Relaxed structures: Ta2GaSe2

Biaxial strain was applied to Ta2GaSe2 in the (0001) plane. Positive strain is tensile. Indices refer to the conventional cell of the ordered crystal (R-3m). The atoms and the rest of the lattice relaxed, so that the only stress is the imposed one.

Ta2GaSe2 (R-3m), -1.5% biaxial strain in the (0001) plane, relaxed in r2SCAN+D3(BJ) (VASP):
{"group": "R-3m", "cell": {"a": 3.213, "c": 32.142}, "sites": [["Ga", "3a", 0, 0, 0], ["Se", "6c", 0, 0, 0.2153], ["Ta", "6c", 0, 0, 0.3977]]}

Ta2GaSe2 (R-3m), -1.5% biaxial strain in the (0001) plane, relaxed in rev-vdW-DF2 (VASP):
{"group": "R-3m", "cell": {"a": 3.215, "c": 32.339}, "sites": [["Ga", "3a", 0, 0, 0], ["Se", "6c", 0, 0, 0.2147], ["Ta", "6c", 0, 0, 0.3978]]}

Ta2GaSe2 (R-3m), -0.75% biaxial strain in the (0001) plane, relaxed in r2SCAN+D3(BJ) (VASP):
{"group": "R-3m", "cell": {"a": 3.237, "c": 31.892}, "sites": [["Ga", "3a", 0, 0, 0], ["Se", "6c", 0, 0, 0.2153], ["Ta", "6c", 0, 0, 0.3976]]}

Ta2GaSe2 (R-3m), -0.75% biaxial strain in the (0001) plane, relaxed in rev-vdW-DF2 (VASP):
{"group": "R-3m", "cell": {"a": 3.239, "c": 32.068}, "sites": [["Ga", "3a", 0, 0, 0], ["Se", "6c", 0, 0, 0.2145], ["Ta", "6c", 0, 0, 0.3978]]}

Ta2GaSe2 (R-3m), +0.75% biaxial strain in the (0001) plane, relaxed in r2SCAN+D3(BJ) (VASP):
{"group": "R-3m", "cell": {"a": 3.286, "c": 31.452}, "sites": [["Ga", "3a", 0, 0, 0], ["Se", "6c", 0, 0, 0.2154], ["Ta", "6c", 0, 0, 0.3974]]}

Ta2GaSe2 (R-3m), +0.75% biaxial strain in the (0001) plane, relaxed in rev-vdW-DF2 (VASP):
{"group": "R-3m", "cell": {"a": 3.288, "c": 31.603}, "sites": [["Ga", "3a", 0, 0, 0], ["Se", "6c", 0, 0, 0.2146], ["Ta", "6c", 0, 0, 0.3977]]}

Ta2GaSe2 (R-3m), +1.5% biaxial strain in the (0001) plane, relaxed in r2SCAN+D3(BJ) (VASP):
{"group": "R-3m", "cell": {"a": 3.311, "c": 31.238}, "sites": [["Ga", "3a", 0, 0, 0], ["Se", "6c", 0, 0, 0.2156], ["Ta", "6c", 0, 0, 0.3972]]}

Ta2GaSe2 (R-3m), +1.5% biaxial strain in the (0001) plane, relaxed in rev-vdW-DF2 (VASP):
{"group": "R-3m", "cell": {"a": 3.313, "c": 31.39}, "sites": [["Ga", "3a", 0, 0, 0], ["Se", "6c", 0, 0, 0.2147], ["Ta", "6c", 0, 0, 0.3975]]}

Ta2GaSe2 (R-3m), +1.5% biaxial strain in the (0001) plane, other dimensions held, relaxed in r2SCAN+D3(BJ) (VASP):
{"group": "R-3m", "cell": {"a": 3.311, "c": 31.674}, "sites": [["Ga", "3a", 0, 0, 0], ["Se", "6c", 0, 0, 0.2168], ["Ta", "6c", 0, 0, 0.3966]]}

Ta2GaSe2 (R-3m), +1.5% biaxial strain in the (0001) plane, other dimensions held, relaxed in rev-vdW-DF2 (VASP):
{"group": "R-3m", "cell": {"a": 3.313, "c": 31.828}, "sites": [["Ga", "3a", 0, 0, 0], ["Se", "6c", 0, 0, 0.216], ["Ta", "6c", 0, 0, 0.3969]]}
